Relaxed surfaces of Re2C (Pbcn)

Miller indices refer to the conventional cell with roughly a = 4.7 Å, b = 6.0 Å, c = 5.1 Å. A slab's termination, or an adsorbate's site, needn't be the most stable one. Unless it was free, the lattice is the bulk crystal's, which may come from another functional.

A (211) slab (20 C and 40 Re atoms), relaxed in r2SCAN:
60
Lattice="7.5809 0 0 -1.0186 9.0212 0 0 0 24.6325" pbc="T T F"
C 1.882 1.983 7.579
Re 3.835 8.747 7.628
Re 5.485 4.075 7.744
C 2.537 5.449 7.881
Re 2.999 3.533 8.141
C -0.215 4.668 8.138
Re 0.275 2.763 8.39
Re 2.066 7.279 8.404
C 5.035 7.659 8.659
Re 5.11 1.859 8.794
Re 6.737 6.432 8.838
C 0.261 8.198 8.807
Re 2.384 0.887 9.183
Re 4.205 5.769 9.236
Re 1.316 4.904 9.731
C 6.803 1.963 9.912
Re 6.255 8.931 9.934
Re 3.701 8.185 10.329
Re 6.399 4.105 10.382
C 4.034 1.181 10.466
Re 3.509 3.119 10.719
Re 0.767 7.435 10.774
Re 0.827 2.306 11.116
C 4.606 4.926 11.053
Re 5.749 6.704 11.367
C 1.895 4.107 11.553
Re 5.683 1.693 11.737
Re 2.986 5.913 11.951
C 2.465 7.86 12.003
Re 2.91 0.804 12.204
Re 0.371 5.089 12.429
C -0.202 7.055 12.63
Re -0.724 9.001 12.681
Re 5.179 4.2 12.895
C 1.386 1.786 13.079
Re 4.094 8.211 13.266
Re 2.455 3.587 13.517
C 6.256 0.967 13.579
Re -0.228 2.774 13.913
Re 1.496 7.48 13.859
C 6.828 4.712 14.167
Re 4.463 1.788 14.251
Re 6.142 6.729 14.304
C 4.059 3.93 14.72
Re 3.588 5.983 14.698
Re 1.965 0.989 14.902
Re 6.657 0.125 15.396
Re 0.897 5.006 15.45
Re 5.752 4.034 15.838
C 2.002 6.717 15.825
Re 3.106 8.483 15.795
C 4.809 7.255 15.974
Re 3.006 3.131 16.242
Re 0.196 7.636 16.229
C 3.496 1.225 16.494
Re 0.282 2.36 16.491
C 0.744 0.445 16.751
Re 5.377 1.818 16.889
Re 6.008 6.168 17.004
C 1.399 3.911 17.054
